Relaxed structures: amorphous Si0.5Zr0.5O1.45N0.36 on 4H-SiC

The learned potential PET-MAD made the insulator by melting and quenching. DFT then relaxed each cell, the stacks only partly.

A periodic stack with two interfaces, and hydrogen caps where the channel is cut (C120H24N16O64Si139Zr19), relaxed in r2SCAN:
382
Lattice="9.2284 5.328 0 -9.2284 5.328 0 0 0 45.793" pbc="T T T"
Si -4.584 2.685 0.045
Si 1.526 2.691 0.029
Si -1.503 2.659 0.102
Si 6.172 5.37 0.059
Si 1.552 8.031 0.146
C -1.51 4.479 0.547
C 3.083 1.802 0.589
C -4.626 4.459 0.624
C 1.558 4.472 0.607
C 4.605 4.471 0.595
C -3.079 7.082 0.561
C 3.1 7.126 0.638
C -1.519 9.773 0.574
C -3.061 1.803 0.684
C 0.02 1.792 0.718
C -7.701 4.466 0.664
C 0.013 7.125 0.662
Si -3.073 1.778 2.543
Si 0.005 1.772 2.549
Si 3.079 1.78 2.496
Si -7.697 4.448 2.531
Si -4.617 4.447 2.513
Si 1.543 4.447 2.501
Si 4.603 4.444 2.5
Si -1.53 4.453 2.492
Si -3.08 7.094 2.487
Si -0.002 7.105 2.529
Si 3.084 7.101 2.525
Si -1.529 9.767 2.491
C -1.538 0.888 3.142
C 1.538 0.888 3.142
C -6.152 3.552 3.142
C -3.076 3.552 3.142
C 0 3.552 3.142
C 3.076 3.552 3.142
C 6.152 3.552 3.142
C -4.614 6.216 3.142
C -1.538 6.216 3.142
C 1.538 6.216 3.142
C 4.614 6.216 3.142
C 0 8.88 3.142
Si -1.538 0.888 5.036
Si 1.538 0.888 5.036
Si -6.152 3.552 5.036
Si -3.076 3.552 5.036
Si 0 3.552 5.036
Si 3.076 3.552 5.036
Si 6.152 3.552 5.036
Si -4.614 6.216 5.036
Si -1.538 6.216 5.036
Si 1.538 6.216 5.036
Si 4.614 6.216 5.036
Si 0 8.88 5.036
C -3.076 1.776 5.666
C 0 1.776 5.666
C 3.076 1.776 5.666
C -7.69 4.44 5.666
C -4.614 4.44 5.666
C -1.538 4.44 5.666
C 1.538 4.44 5.666
C 4.614 4.44 5.666
C 7.69 4.44 5.666
C -3.076 7.104 5.666
C 0 7.104 5.666
C 3.076 7.104 5.666
Si -3.076 1.776 7.554
Si 0 1.776 7.554
Si 3.076 1.776 7.554
Si -7.69 4.44 7.554
Si -4.614 4.44 7.554
Si -1.538 4.44 7.554
Si 1.538 4.44 7.554
Si 4.614 4.44 7.554
Si 7.69 4.44 7.554
Si -3.076 7.104 7.554
Si 0 7.104 7.554
Si 3.076 7.104 7.554
C 0 0 8.178
C -4.614 2.664 8.178
C -1.538 2.664 8.178
C 1.538 2.664 8.178
C 4.614 2.664 8.178
C -6.152 5.328 8.178
C -3.076 5.328 8.178
C 0 5.328 8.178
C 3.076 5.328 8.178
C 6.152 5.328 8.178
C -1.538 7.992 8.178
C 1.538 7.992 8.178
Si 0 0 10.071
Si -4.614 2.664 10.071
Si -1.538 2.664 10.071
Si 1.538 2.664 10.071
Si 4.614 2.664 10.071
Si -6.152 5.328 10.071
Si -3.076 5.328 10.071
Si 0 5.328 10.071
Si 3.076 5.328 10.071
Si 6.152 5.328 10.071
Si -1.538 7.992 10.071
Si 1.538 7.992 10.071
C -3.076 1.776 10.702
C 0 1.776 10.702
C 3.076 1.776 10.702
C -7.69 4.44 10.702
C -4.614 4.44 10.702
C -1.538 4.44 10.702
C 1.538 4.44 10.702
C 4.614 4.44 10.702
C 7.69 4.44 10.702
C -3.076 7.104 10.702
C 0 7.104 10.702
C 3.076 7.104 10.702
H -3.076 1.776 11.772
H 0 1.776 11.772
H 3.076 1.776 11.772
H -7.69 4.44 11.772
H -4.614 4.44 11.772
H -1.538 4.44 11.772
H 1.538 4.44 11.772
H 4.614 4.44 11.772
H 7.69 4.44 11.772
H -3.076 7.104 11.772
H 0 7.104 11.772
H 3.076 7.104 11.772
H -3.076 1.776 15.632
H 0 1.776 15.632
H 3.076 1.776 15.632
H -7.69 4.44 15.632
H -4.614 4.44 15.632
H -1.538 4.44 15.632
H 1.538 4.44 15.632
H 4.614 4.44 15.632
H 7.69 4.44 15.632
H -3.076 7.104 15.632
H 0 7.104 15.632
H 3.076 7.104 15.632
C -3.076 1.776 16.702
C 0 1.776 16.702
C 3.076 1.776 16.702
C -7.69 4.44 16.702
C -4.614 4.44 16.702
C -1.538 4.44 16.702
C 1.538 4.44 16.702
C 4.614 4.44 16.702
C 7.69 4.44 16.702
C -3.076 7.104 16.702
C 0 7.104 16.702
C 3.076 7.104 16.702
Si 0 0 17.333
Si -4.614 2.664 17.333
Si -1.538 2.664 17.333
Si 1.538 2.664 17.333
Si 4.614 2.664 17.333
Si -6.152 5.328 17.333
Si -3.076 5.328 17.333
Si 0 5.328 17.333
Si 3.076 5.328 17.333
Si 6.152 5.328 17.333
Si -1.538 7.992 17.333
Si 1.538 7.992 17.333
C 0 0 19.227
C -4.614 2.664 19.227
C -1.538 2.664 19.227
C 1.538 2.664 19.227
C 4.614 2.664 19.227
C -6.152 5.328 19.227
C -3.076 5.328 19.227
C 0 5.328 19.227
C 3.076 5.328 19.227
C 6.152 5.328 19.227
C -1.538 7.992 19.227
C 1.538 7.992 19.227
Si -3.076 1.776 19.85
Si 0 1.776 19.85
Si 3.076 1.776 19.85
Si -7.69 4.44 19.85
Si -4.614 4.44 19.85
Si -1.538 4.44 19.85
Si 1.538 4.44 19.85
Si 4.614 4.44 19.85
Si 7.69 4.44 19.85
Si -3.076 7.104 19.85
Si 0 7.104 19.85
Si 3.076 7.104 19.85
C -3.076 1.776 21.738
C 0 1.776 21.738
C 3.076 1.776 21.738
C -7.69 4.44 21.738
C -4.614 4.44 21.738
C -1.538 4.44 21.738
C 1.538 4.44 21.738
C 4.614 4.44 21.738
C 7.69 4.44 21.738
C -3.076 7.104 21.738
C 0 7.104 21.738
C 3.076 7.104 21.738
Si -1.538 0.888 22.369
Si 1.538 0.888 22.369
Si -6.152 3.552 22.369
Si -3.076 3.552 22.369
Si 0 3.552 22.369
Si 3.076 3.552 22.369
Si 6.152 3.552 22.369
Si -4.614 6.216 22.369
Si -1.538 6.216 22.369
Si 1.538 6.216 22.369
Si 4.614 6.216 22.369
Si 0 8.88 22.369
C -1.538 0.888 24.262
C 1.538 0.888 24.262
C -6.152 3.552 24.262
C -3.076 3.552 24.262
C 0 3.552 24.262
C 3.076 3.552 24.262
C 6.152 3.552 24.262
C -4.614 6.216 24.262
C -1.538 6.216 24.262
C 1.538 6.216 24.262
C 4.614 6.216 24.262
C 0 8.88 24.262
Si 0.006 1.76 24.9
Si 3.066 1.77 24.883
Si -7.696 4.447 24.894
Si -4.613 4.433 24.88
Si -1.531 4.436 24.936
Si 1.532 4.439 24.897
Si 4.621 4.441 24.879
Si 7.68 4.442 24.893
Si -3.076 7.094 24.86
Si -0.005 7.097 24.897
Si 3.083 7.098 24.883
Si 6.144 7.102 24.889
C -3.094 7.06 26.731
C 0.014 1.724 26.777
C -4.621 4.421 26.767
C 1.525 4.423 26.769
C 4.623 4.425 26.765
C 7.644 4.429 26.776
C -6.176 7.081 26.771
C -0.024 7.095 26.786
C 3.083 7.079 26.762
C 6.124 7.102 26.757
C 1.528 9.763 26.794
C -1.525 4.415 26.931
Si -4.642 7.971 27.303
Si 1.544 7.976 27.313
Si -1.53 2.568 27.41
Si 1.521 2.651 27.409
Si -6.16 5.311 27.394
Si -3.104 5.303 27.364
Si 3.074 5.288 27.358
Si 6.119 5.355 27.427
Si -1.589 7.975 27.366
Si 4.603 7.979 27.444
Si -0.04 10.595 27.465
Si 0.057 5.339 27.552
O -4.554 7.851 28.926
O 1.561 7.984 28.937
O -1.482 2.191 28.964
O 1.551 2.725 29.034
O -5.994 5.209 29.038
O 3.188 5.228 28.978
O -3.399 5.481 29.148
O 6.083 5.591 29.12
N -1.841 7.92 29.101
N -4.655 2.785 29.198
N -0.338 10.402 29.175
N 0.352 5.474 29.251
Si -3.281 7.186 29.659
Si -4.802 4.377 29.778
Si 7.628 6.106 29.91
Si 0.983 6.873 29.964
Si -0.922 9.03 30.114
Zr 1.72 4.076 30.461
Zr 4.216 6.331 30.468
O 0.041 7.924 30.896
O 3.654 3.851 31.142
O 7.436 4.675 31.056
N 2.126 6.35 31.133
O -1.573 1.772 31.218
O -3.567 7.294 31.218
O -4.844 4.467 31.363
Si 4.482 2.795 32.064
O 0.947 3.323 32.148
O 5.139 6.722 32.129
O -5.581 6.943 32.793
O -0.649 5.857 32.931
Zr 1.008 6.921 32.883
Zr -2.27 1.707 32.974
O 5.248 3.746 33.08
Zr -4.996 5.076 33.291
O -0.242 1.181 33.466
O 0.686 8.72 33.54
Si 0.484 2.664 33.564
O -3.086 4.997 33.743
O -1.083 3.426 33.837
Si -1.502 5.047 34.018
O -5.804 3.624 34.292
O 2.126 6.211 34.334
O 6.739 5.542 34.373
Si 5.92 4.039 34.504
O -2.009 8.446 34.706
Zr -0.432 9.822 34.715
N 1.59 2.892 34.831
O -8.019 5.451 35.297
O -1.098 5.558 35.49
N 4.718 4.297 35.648
Zr 2.727 4.667 35.653
Si 1.866 1.489 35.806
Zr 2.381 8.051 35.811
O -5.74 6.413 35.883
O 0.35 8.493 36.273
N 3.589 6.563 36.727
O -3.715 4.924 36.782
O 1.202 5.987 36.792
Si -0.331 5.542 36.93
O -6.168 4.057 37.11
O 7.276 4.589 37.054
Si -5.254 5.391 37.088
Zr 5.515 5.678 37.065
O 1.265 1.722 37.284
O -0.467 3.929 37.352
O 2.522 4.003 37.69
O -2.926 2.141 37.937
Zr -0.768 8.672 37.946
Zr -2.465 4.13 38.049
N -1.148 6.299 38.226
Zr 2.731 5.876 38.518
O -5.303 6.121 38.53
Zr 0.946 2.969 38.724
O 0.189 10.162 38.788
O 4.74 5.435 38.858
O 1.362 7.484 39.238
O -3.777 4.052 39.572
O 1.117 4.886 39.688
O -1.251 3.081 39.79
Zr 5.773 7.198 39.97
O 1.417 1.49 40.064
O -1.339 8.289 40.114
Si -8.367 5.285 40.172
Zr -0.262 6.316 40.161
O 3.659 7.204 40.292
Zr -5.075 5.353 40.352
O 6.787 5.58 40.465
Si 2.225 7.945 40.582
N -6.996 4.331 40.653
Si -1.62 9.634 41.076
O -3.974 6.661 41.317
Si -1.353 3.459 41.407
O -1.194 5.109 41.498
N -0.091 10.186 41.536
N -2.881 2.929 41.91
N 1.373 7.205 41.881
O -0.144 2.595 42.095
O 6.423 3.716 42.1
O -5.151 4.243 42.223
Zr 1.557 9.678 42.894
Si -3.882 3.693 43.034
Zr -3.051 7.095 42.98
Zr 4.782 4.62 43.125
Si 1.599 6.468 43.411
Si -0.021 1.932 43.569
N 3.01 5.578 43.927
N 0.171 0.278 44.045
N 4.718 2.812 44.01
O -3.219 5.097 44
O 0.341 5.646 44.109
O -1.499 7.758 44.141
O -4.441 2.732 44.216
O 1.305 2.696 44.203
O -6.357 5.262 44.178
O 6.067 5.474 44.223
O -1.37 2.552 44.283
O 1.578 7.98 44.258
Si 4.618 2.691 45.747
Si -3.098 5.277 45.745
Si 0.066 5.391 45.736
Si 3.066 5.382 45.707
Si 0.028 0.059 45.751
Si -6.188 5.346 45.775
Si -1.514 7.976 45.751

A periodic stack with two interfaces, and hydrogen caps where the channel is cut (C120H24N16O64Si139Zr19), relaxed in r2SCAN:
382
Lattice="9.2284 5.328 0 -9.2284 5.328 0 0 0 45.681" pbc="T T T"
Si -1.527 2.633 -0.002
Si 1.533 2.624 -0.003
Si 4.599 2.675 0.041
Si -6.161 5.333 0.063
Si 6.151 5.293 0.061
Si -3.063 5.303 0.234
C -0.006 1.754 0.636
C -4.606 4.426 0.639
C -1.508 4.434 0.596
C 1.559 4.417 0.593
C -3.064 7.098 0.582
C 0.039 7.104 0.614
C 3.088 7.1 0.561
C 6.16 7.086 0.616
C -1.534 9.732 0.621
C 1.538 9.757 0.616
C 4.611 4.429 0.686
C -6.138 7.1 0.656
Si -0.001 1.767 2.51
Si 3.074 1.78 2.526
Si -4.614 4.434 2.545
Si -1.529 4.439 2.525
Si 1.545 4.44 2.487
Si 4.604 4.442 2.534
Si -3.073 7.105 2.534
Si 0.018 7.11 2.491
Si 3.074 7.1 2.471
Si 6.15 7.096 2.506
Si -1.532 9.758 2.512
Si 1.532 9.761 2.498
C -1.538 0.888 3.142
C 1.538 0.888 3.142
C -6.152 3.552 3.142
C -3.076 3.552 3.142
C 0 3.552 3.142
C 3.076 3.552 3.142
C 6.152 3.552 3.142
C -4.614 6.216 3.142
C -1.538 6.216 3.142
C 1.538 6.216 3.142
C 4.614 6.216 3.142
C 0 8.88 3.142
Si -1.538 0.888 5.036
Si 1.538 0.888 5.036
Si -6.152 3.552 5.036
Si -3.076 3.552 5.036
Si 0 3.552 5.036
Si 3.076 3.552 5.036
Si 6.152 3.552 5.036
Si -4.614 6.216 5.036
Si -1.538 6.216 5.036
Si 1.538 6.216 5.036
Si 4.614 6.216 5.036
Si 0 8.88 5.036
C -3.076 1.776 5.666
C 0 1.776 5.666
C 3.076 1.776 5.666
C -7.69 4.44 5.666
C -4.614 4.44 5.666
C -1.538 4.44 5.666
C 1.538 4.44 5.666
C 4.614 4.44 5.666
C 7.69 4.44 5.666
C -3.076 7.104 5.666
C 0 7.104 5.666
C 3.076 7.104 5.666
Si -3.076 1.776 7.554
Si 0 1.776 7.554
Si 3.076 1.776 7.554
Si -7.69 4.44 7.554
Si -4.614 4.44 7.554
Si -1.538 4.44 7.554
Si 1.538 4.44 7.554
Si 4.614 4.44 7.554
Si 7.69 4.44 7.554
Si -3.076 7.104 7.554
Si 0 7.104 7.554
Si 3.076 7.104 7.554
C 0 0 8.178
C -4.614 2.664 8.178
C -1.538 2.664 8.178
C 1.538 2.664 8.178
C 4.614 2.664 8.178
C -6.152 5.328 8.178
C -3.076 5.328 8.178
C 0 5.328 8.178
C 3.076 5.328 8.178
C 6.152 5.328 8.178
C -1.538 7.992 8.178
C 1.538 7.992 8.178
Si 0 0 10.071
Si -4.614 2.664 10.071
Si -1.538 2.664 10.071
Si 1.538 2.664 10.071
Si 4.614 2.664 10.071
Si -6.152 5.328 10.071
Si -3.076 5.328 10.071
Si 0 5.328 10.071
Si 3.076 5.328 10.071
Si 6.152 5.328 10.071
Si -1.538 7.992 10.071
Si 1.538 7.992 10.071
C -3.076 1.776 10.702
C 0 1.776 10.702
C 3.076 1.776 10.702
C -7.69 4.44 10.702
C -4.614 4.44 10.702
C -1.538 4.44 10.702
C 1.538 4.44 10.702
C 4.614 4.44 10.702
C 7.69 4.44 10.702
C -3.076 7.104 10.702
C 0 7.104 10.702
C 3.076 7.104 10.702
H -3.076 1.776 11.772
H 0 1.776 11.772
H 3.076 1.776 11.772
H -7.69 4.44 11.772
H -4.614 4.44 11.772
H -1.538 4.44 11.772
H 1.538 4.44 11.772
H 4.614 4.44 11.772
H 7.69 4.44 11.772
H -3.076 7.104 11.772
H 0 7.104 11.772
H 3.076 7.104 11.772
H -3.076 1.776 15.632
H 0 1.776 15.632
H 3.076 1.776 15.632
H -7.69 4.44 15.632
H -4.614 4.44 15.632
H -1.538 4.44 15.632
H 1.538 4.44 15.632
H 4.614 4.44 15.632
H 7.69 4.44 15.632
H -3.076 7.104 15.632
H 0 7.104 15.632
H 3.076 7.104 15.632
C -3.076 1.776 16.702
C 0 1.776 16.702
C 3.076 1.776 16.702
C -7.69 4.44 16.702
C -4.614 4.44 16.702
C -1.538 4.44 16.702
C 1.538 4.44 16.702
C 4.614 4.44 16.702
C 7.69 4.44 16.702
C -3.076 7.104 16.702
C 0 7.104 16.702
C 3.076 7.104 16.702
Si 0 0 17.333
Si -4.614 2.664 17.333
Si -1.538 2.664 17.333
Si 1.538 2.664 17.333
Si 4.614 2.664 17.333
Si -6.152 5.328 17.333
Si -3.076 5.328 17.333
Si 0 5.328 17.333
Si 3.076 5.328 17.333
Si 6.152 5.328 17.333
Si -1.538 7.992 17.333
Si 1.538 7.992 17.333
C 0 0 19.227
C -4.614 2.664 19.227
C -1.538 2.664 19.227
C 1.538 2.664 19.227
C 4.614 2.664 19.227
C -6.152 5.328 19.227
C -3.076 5.328 19.227
C 0 5.328 19.227
C 3.076 5.328 19.227
C 6.152 5.328 19.227
C -1.538 7.992 19.227
C 1.538 7.992 19.227
Si -3.076 1.776 19.85
Si 0 1.776 19.85
Si 3.076 1.776 19.85
Si -7.69 4.44 19.85
Si -4.614 4.44 19.85
Si -1.538 4.44 19.85
Si 1.538 4.44 19.85
Si 4.614 4.44 19.85
Si 7.69 4.44 19.85
Si -3.076 7.104 19.85
Si 0 7.104 19.85
Si 3.076 7.104 19.85
C -3.076 1.776 21.738
C 0 1.776 21.738
C 3.076 1.776 21.738
C -7.69 4.44 21.738
C -4.614 4.44 21.738
C -1.538 4.44 21.738
C 1.538 4.44 21.738
C 4.614 4.44 21.738
C 7.69 4.44 21.738
C -3.076 7.104 21.738
C 0 7.104 21.738
C 3.076 7.104 21.738
Si -1.538 0.888 22.369
Si 1.538 0.888 22.369
Si -6.152 3.552 22.369
Si -3.076 3.552 22.369
Si 0 3.552 22.369
Si 3.076 3.552 22.369
Si 6.152 3.552 22.369
Si -4.614 6.216 22.369
Si -1.538 6.216 22.369
Si 1.538 6.216 22.369
Si 4.614 6.216 22.369
Si 0 8.88 22.369
C -1.538 0.888 24.262
C 1.538 0.888 24.262
C -6.152 3.552 24.262
C -3.076 3.552 24.262
C 0 3.552 24.262
C 3.076 3.552 24.262
C 6.152 3.552 24.262
C -4.614 6.216 24.262
C -1.538 6.216 24.262
C 1.538 6.216 24.262
C 4.614 6.216 24.262
C 0 8.88 24.262
Si -0.004 1.771 24.854
Si 3.073 1.783 24.882
Si -7.691 4.448 24.881
Si -4.623 4.441 24.884
Si -1.539 4.435 24.892
Si 1.532 4.449 24.907
Si 4.615 4.435 24.908
Si 7.69 4.44 24.908
Si -3.071 7.112 24.905
Si 0.002 7.108 24.903
Si 3.077 7.093 24.905
Si 6.151 7.1 24.881
C -0.018 1.77 26.707
C 3.053 1.809 26.768
C -1.552 4.426 26.796
C 4.614 4.422 26.823
C -7.691 4.472 26.76
C -4.643 4.455 26.765
C 1.507 4.461 26.823
C 7.685 4.457 26.821
C -3.063 7.121 26.807
C 0.014 7.127 26.784
C 3.086 7.077 26.801
C 6.141 7.1 26.757
Si 0.005 0.017 27.367
Si -1.55 2.63 27.352
Si -4.617 2.673 27.386
Si 1.481 2.675 27.351
Si -3.099 5.328 27.355
Si 6.138 5.346 27.425
Si -6.168 5.366 27.383
Si -0.042 5.368 27.427
Si -4.626 7.964 27.413
Si 1.577 8.022 27.389
Si 3.072 5.297 27.465
Si -1.499 8.017 27.491
O -1.433 2.373 29.009
O 1.23 2.568 28.976
O -4.474 2.7 28.984
O -3.173 5.377 28.965
O -6.174 5.589 29.027
O 1.714 8.249 28.966
O 0.061 0.194 29.073
O 3.106 5.077 29.077
O 6.107 5.394 29.084
O -0.25 5.486 29.058
O -4.702 7.803 29.111
N -1.361 8.072 29.211
Si -0.022 1.789 29.712
Si -5.553 6.716 30.029
Si -0.742 6.685 30.064
Zr 0.676 9.005 30.513
Zr -3.519 2.054 30.588
Zr 6.384 4.051 30.613
Si -3.09 5.253 30.564
Si 3.269 4.999 30.701
O -2.73 3.792 30.995
O 0.44 7.126 31.05
O -4.563 5.816 31.064
O -1.971 6.287 31.071
O 3.829 6.502 31.139
O 2.715 1.91 31.189
N -0.096 1.86 31.349
O 1.864 4.564 31.359
N 4.552 4.135 31.528
O -1.107 9.317 31.648
O 6.54 5.856 31.683
N -7.814 4.728 32.067
Zr 1.087 3.096 32.452
O -4.076 2.505 32.737
Zr -6.281 5.739 32.758
Zr 8.767 5.533 32.856
Zr 4.701 5.769 33.013
O -2.643 4.842 33.459
O 1.905 1.771 33.681
O -1.014 1.992 33.831
Si -3.811 3.735 33.791
O -5.168 4.57 33.961
O 2.95 5.833 34.019
O 0.577 4.501 34.065
N 6.169 5.697 34.57
O -0.064 9.912 34.612
O 0.381 6.845 34.663
Zr -1.286 5.363 34.782
Si 1.555 5.659 34.782
Si -2.107 1.761 34.992
O -3.186 3.006 35.117
O -2.07 7.127 35.548
O 4.372 3.919 35.768
Zr -0.082 8.46 35.873
Si 5.624 4.986 35.992
O -1.345 1.698 36.441
O 1.663 5.384 36.371
O -1.365 4.57 36.526
O 6.831 4.043 36.592
O 2.444 2.188 36.934
O 5.199 6.104 37.048
Si -2.622 7.774 36.951
N 1.55 8.158 37.005
Si 3.738 3.162 37.075
N -4.147 7.455 37.602
Zr -1.277 3.076 37.813
O -1.318 7.623 37.902
O 3.293 4.309 38.169
Zr 1.788 6.156 38.233
Si 1.815 1.762 38.415
O -7.877 5.554 38.437
O -5.139 4.907 38.559
Si 5.156 6.609 38.607
Zr 2.317 9.12 38.569
O -2.933 2.461 38.727
O 3.578 7.174 38.711
N 0.609 2.845 38.909
Si -4.531 6.349 38.928
O -0.239 5.324 39.105
O 3.253 1.903 39.373
O 0.945 7.78 39.518
N 5.431 5.298 39.656
Zr -1.055 7.433 39.915
Si 0.511 4.166 40.032
N -3.244 6.383 40.077
Zr 3.698 4.012 40.219
N 1.936 5.053 40.464
Si 6.492 5.067 40.968
N -1.484 9.204 40.975
O -0.447 3.677 41.252
O -3.78 3.769 41.393
Si -3.592 5.452 41.484
O 7.005 6.462 41.63
O 3.004 7.419 41.6
O 2.999 2.93 41.761
O -7.625 4.855 41.845
O 5.159 4.382 41.892
O -5.157 5.678 41.895
O -0.227 6.962 41.885
Zr -2.051 3.028 42.23
Zr -5.778 3.666 42.636
Zr 1.841 6.129 42.571
Zr -6.823 6.678 42.641
Zr 0.032 9.19 42.594
N -2.461 5.455 42.764
Si -1.102 6.315 43.166
Si 4.694 4.387 43.456
N 1.63 8.059 43.783
N 3.266 5.226 43.884
N 0.135 5.464 43.932
O -4.528 2.856 44.023
O -1.408 7.803 43.995
O -0.117 10.521 44.045
O 1.541 2.409 44.083
O -1.532 2.672 44.078
O 4.616 2.844 44.074
O 6.009 5.114 44.125
O -6.113 5.335 44.129
Si 1.567 8.002 45.525
Si -4.588 2.649 45.635
Si 0.067 5.333 45.615
Si 3.098 5.31 45.619
Si -1.484 7.96 45.672
Si -0.008 10.638 45.673
